Relaxed structures from a DFT study of an O vacancy holding one H in amorphous In-Ga-Zn oxide (In:Ga:Zn = 1:4:1)

They can include metastable forms and reference structures, such as a clean host or a free molecule. Learned potentials proposed many of the starting structures, and made any amorphous part.

A periodic cell (Ga48HIn12O101Zn12, charge +1), relaxed in r2SCAN:
174
Lattice="12.821 0 0 0 12.821 0 0 0 12.821" pbc="T T T"
O 8.108 12.422 0.046
O 6.031 4.966 0.181
H 7.887 11.472 0.157
Ga 4.423 1.299 0.327
O 10.825 1.479 0.26
O 11.972 11.271 0.261
O 8.756 3.774 0.538
O 0.256 7.786 0.547
O 10.378 8.866 0.463
In 3.64 11.168 0.498
O 6.246 1.851 0.572
O 1.374 4.864 0.601
Ga 12.662 1.56 0.653
O 10.7 6.141 0.82
In 4.623 6.492 0.791
O 2.788 7.428 0.834
Zn 7.861 7.58 0.873
Ga 6.924 3.568 0.962
O 7.754 9.549 1.177
O 3.425 2.789 1.255
O 1.748 10.374 1.272
Ga 7.262 0.511 1.493
O 0.69 0.23 1.596
Ga 11.488 7.75 1.567
O 3.785 0.152 1.696
Ga 9.529 5.047 1.712
Ga 9.52 10.089 1.718
Ga 1.458 8.605 1.825
O 6.057 7.623 1.851
Ga 0.134 11.224 1.889
Zn 10.073 2.161 2
O 12.772 2.877 2.059
O 4.554 10.168 2.138
Ga 0.523 4.676 2.241
Ga 6.256 9.469 2.278
O 8.298 1.66 2.413
O 8.323 6.26 2.399
Zn 2.279 1.052 2.487
O 12.462 9.283 2.457
O 6.666 3.838 2.773
O 4.321 5.555 2.806
O 12.453 6.232 2.79
O 6.461 12.334 2.752
O 10.312 3.911 2.89
Zn 3.537 3.731 2.994
Zn 6.356 5.76 2.985
O 10.092 8.543 3.072
O 10.982 0.991 3.246
Zn 4.965 0.613 3.543
O 1.752 4.452 3.578
O 1.784 8.005 3.593
Ga 12.483 1.928 3.65
O 12.235 11.468 3.692
Ga 7.558 2.589 3.839
Ga 3.863 10.362 3.86
O 3.609 1.968 3.972
Ga 11.358 9.678 4.002
O 6.907 9.977 3.979
O 1.184 1.04 4.206
In 3.347 6.793 4.183
In 8.818 7.204 4.207
O 2.11 10.881 4.22
Ga 10.539 12.426 4.4
Ga 12.192 6.718 4.519
O 4.351 8.664 4.509
Ga 7.12 11.799 4.456
O 6.394 1.516 4.726
Ga 10.334 4.151 4.745
O 6.652 6.598 4.694
O 4.703 11.788 4.74
O 10.469 6.056 4.791
O 8.741 12.636 4.839
O 12.056 3.116 5.023
Ga 0.796 12.174 5.019
O 8.631 3.415 5.066
O 12.173 8.426 5.17
In 1.291 9.288 5.293
Zn 1.108 4.306 5.387
O 10.488 10.589 5.446
In 6.256 8.657 5.502
Ga 2.817 1.557 5.61
O 11.703 0.272 5.798
O 8.338 8.378 5.795
O 2.699 5.768 5.899
O 0.071 5.964 6.157
Zn 5.791 2.423 6.32
Ga 6.198 5.75 6.301
O 1.974 0.091 6.421
O 5.11 4.271 6.356
O 0.37 10.905 6.37
O 2.259 3.12 6.473
O 6.748 11.947 6.493
Ga 11.536 2.031 6.612
Ga 4.84 12.013 6.582
O 4.386 1.065 6.711
O 10.48 4.248 6.676
O 2.454 8.331 6.721
In 8.371 0.4 6.939
O 5.151 9.939 6.926
O 7.795 5.252 6.959
O 5.393 7.262 7.013
In 9.819 8.989 7.036
Ga 11.411 11.498 7.022
O 9.788 1.865 7.079
Ga 8.759 3.482 7.069
Ga 3.469 4.467 7.191
Ga 11.318 5.741 7.263
Ga 1.549 6.776 7.274
Ga 4.104 8.475 7.534
O 7.277 2.294 7.634
O 10.028 6.95 7.837
O 12.626 2.606 7.915
O 9.723 11.929 7.859
Ga 1.291 12.354 8.034
O 11.332 9.901 8.139
O 12.318 12.586 8.345
Zn 1.682 2.575 8.401
O 2.559 5.667 8.401
O 0.421 7.786 8.431
O 8.309 9.613 8.394
Ga 8.597 5.891 8.486
In 6.431 10.669 8.507
O 4.563 11.887 8.599
Zn 4.225 1.126 8.706
O 3.666 3.266 8.744
O 12.137 5.276 8.813
Ga 0.139 9.528 8.905
O 1.577 10.723 8.88
O 8.78 4.094 9.005
O 2.242 0.767 9.204
O 3.875 8.81 9.304
Ga 7.275 2.972 9.481
Ga 12.068 3.602 9.53
Ga 9.247 11.242 9.534
O 7.545 12.09 9.561
O 7.642 6.846 9.712
Ga 11.535 0.459 9.847
O 5.647 1.816 9.871
Zn 12.449 6.8 9.942
O 1.061 3.543 10.048
Ga 8.079 8.605 9.984
In 3.315 10.824 10.018
O 11.048 2.181 10.076
Ga 2.095 5.056 10.083
O 6.167 4.348 10.26
O 6.453 9.438 10.273
Ga 4.538 3.329 10.428
O 10.274 12.262 10.712
Ga 4.938 8.57 10.827
O 9.351 9.733 10.75
O 12.536 9.832 10.779
O 8.055 2.022 10.898
O 1.291 6.471 10.912
O 10.937 7.427 10.891
O 0.096 0.194 11.042
In 6.72 0.395 11.116
Ga 1.868 0.947 11.086
O 10.83 4.545 11.209
Ga 6.722 5.801 11.327
O 3.368 4.549 11.383
O 3.527 1.953 11.557
In 9.79 2.829 11.629
O 5.33 7.028 11.644
Ga 10.937 9.148 11.556
O 2.248 11.898 11.643
O 3.973 9.828 11.736
Ga 0.403 11.314 11.717
Ga 10.135 6.093 11.859
O 8.305 6.465 12.172
O 1.125 2.165 12.345
O 5.119 12.539 12.257
Ga 2.433 3.451 12.651
Ga 1.433 6.579 12.7
Zn 10.336 12.34 12.685

A periodic cell (Ga48HIn12O101Zn12, charge +1), relaxed in HSE06:
174
Lattice="12.821 0 0 0 12.821 0 0 0 12.821" pbc="T T T"
O 8.108 12.439 0.068
O 6.017 4.984 0.198
H 7.891 11.494 0.18
Ga 4.428 1.296 0.328
O 10.83 1.499 0.258
O 11.99 11.293 0.253
O 10.392 8.895 0.449
O 8.739 3.787 0.546
In 3.643 11.168 0.493
O 6.239 1.867 0.596
O 1.384 4.853 0.612
O 0.264 7.765 0.564
Ga 12.666 1.573 0.656
O 10.669 6.172 0.84
In 4.627 6.514 0.803
O 2.792 7.421 0.816
Zn 7.856 7.582 0.89
Ga 6.913 3.584 0.973
O 7.763 9.55 1.196
O 3.431 2.788 1.25
O 1.76 10.375 1.275
Ga 7.259 0.529 1.503
O 0.686 0.241 1.598
Ga 11.482 7.77 1.56
O 3.775 0.143 1.673
Ga 9.516 5.051 1.72
Ga 9.532 10.104 1.721
Ga 1.462 8.606 1.819
O 6.051 7.636 1.856
Ga 0.144 11.229 1.878
Zn 10.072 2.161 2.012
O 12.753 2.878 2.062
O 4.565 10.181 2.14
Ga 0.527 4.666 2.247
Ga 6.26 9.476 2.281
O 8.293 1.677 2.423
O 8.319 6.266 2.418
O 12.472 9.291 2.44
Zn 2.284 1.035 2.492
O 6.662 3.854 2.781
O 4.312 5.577 2.821
O 12.467 6.214 2.803
O 6.468 12.357 2.77
O 10.296 3.917 2.894
Zn 3.534 3.734 2.988
Zn 6.35 5.773 3.005
O 10.123 8.525 3.066
O 10.986 0.974 3.239
Zn 4.978 0.621 3.576
Ga 12.48 1.915 3.646
O 1.746 4.412 3.579
O 1.816 8.023 3.581
O 12.255 11.461 3.685
Ga 7.554 2.609 3.842
Ga 3.878 10.364 3.864
O 3.599 1.954 3.975
Ga 11.379 9.674 3.99
O 6.891 9.982 3.986
O 1.176 1.032 4.207
In 3.357 6.814 4.194
In 8.838 7.207 4.203
O 2.13 10.878 4.239
Ga 10.546 12.406 4.387
Ga 12.188 6.714 4.517
O 4.362 8.67 4.523
Ga 7.129 11.792 4.455
O 6.394 1.546 4.736
Ga 10.33 4.147 4.748
O 6.663 6.606 4.712
O 10.471 6.054 4.796
O 4.705 11.787 4.753
O 8.749 12.615 4.838
O 12.035 3.097 5.017
Ga 0.803 12.167 5.015
O 8.63 3.419 5.072
O 12.209 8.425 5.142
In 1.307 9.29 5.287
Zn 1.122 4.316 5.389
O 10.503 10.582 5.429
In 6.268 8.655 5.506
Ga 2.817 1.554 5.614
O 11.691 0.258 5.793
O 8.354 8.398 5.764
O 2.697 5.78 5.894
O 0.067 5.966 6.162
Zn 5.793 2.429 6.342
Ga 6.199 5.757 6.31
O 1.957 0.104 6.425
O 5.109 4.284 6.37
O 0.378 10.904 6.362
O 2.267 3.123 6.472
O 6.757 11.96 6.492
Ga 11.53 2.013 6.59
Ga 4.858 12.018 6.585
O 4.384 1.059 6.716
O 10.473 4.248 6.673
O 2.452 8.335 6.725
In 8.388 0.394 6.916
O 5.173 9.939 6.932
O 7.784 5.247 6.973
O 5.393 7.271 7.01
In 9.799 8.992 7.041
Ga 11.411 11.486 7.008
O 9.786 1.861 7.068
Ga 8.758 3.478 7.072
Ga 3.467 4.471 7.192
Ga 11.308 5.74 7.258
Ga 1.546 6.782 7.277
Ga 4.11 8.486 7.526
O 7.287 2.285 7.642
O 10.017 6.949 7.819
O 12.625 2.575 7.894
O 9.712 11.911 7.854
Ga 1.277 12.35 8.03
O 11.337 9.883 8.103
O 12.305 12.574 8.341
Zn 1.69 2.561 8.388
O 2.544 5.656 8.394
O 0.425 7.776 8.45
O 8.281 9.602 8.371
Ga 8.598 5.884 8.488
In 6.427 10.67 8.517
O 4.561 11.871 8.597
Zn 4.225 1.113 8.712
O 3.672 3.269 8.743
O 12.095 5.26 8.817
Ga 0.131 9.519 8.898
O 1.565 10.72 8.878
O 8.773 4.088 8.998
O 2.238 0.758 9.2
O 3.875 8.813 9.298
Ga 7.278 2.97 9.486
Ga 12.078 3.571 9.479
Ga 9.24 11.256 9.539
O 7.534 12.069 9.589
O 7.658 6.841 9.717
Ga 11.534 0.465 9.841
O 5.651 1.813 9.874
O 1.056 3.535 10.016
Zn 12.442 6.771 9.952
Ga 8.068 8.604 9.96
In 3.301 10.813 10.003
O 11.05 2.188 10.08
Ga 2.093 5.041 10.077
O 6.171 4.337 10.286
O 6.447 9.425 10.258
Ga 4.538 3.321 10.424
O 9.356 9.724 10.706
O 10.276 12.269 10.707
Ga 4.932 8.574 10.824
O 12.521 9.837 10.766
O 8.06 2.02 10.902
O 1.282 6.437 10.923
O 10.934 7.418 10.902
O 0.102 0.194 11.02
In 6.725 0.401 11.12
Ga 1.874 0.939 11.084
O 10.785 4.558 11.241
Ga 6.707 5.805 11.341
O 3.357 4.523 11.371
Ga 10.927 9.143 11.536
O 3.53 1.936 11.558
In 9.786 2.84 11.63
O 5.317 7.035 11.646
O 2.241 11.887 11.627
O 3.986 9.853 11.719
Ga 0.396 11.318 11.695
Ga 10.11 6.105 11.879
O 8.283 6.478 12.179
O 1.128 2.161 12.337
O 5.145 12.549 12.268
Ga 2.436 3.441 12.653
Ga 1.434 6.563 12.706
Zn 10.355 12.366 12.681
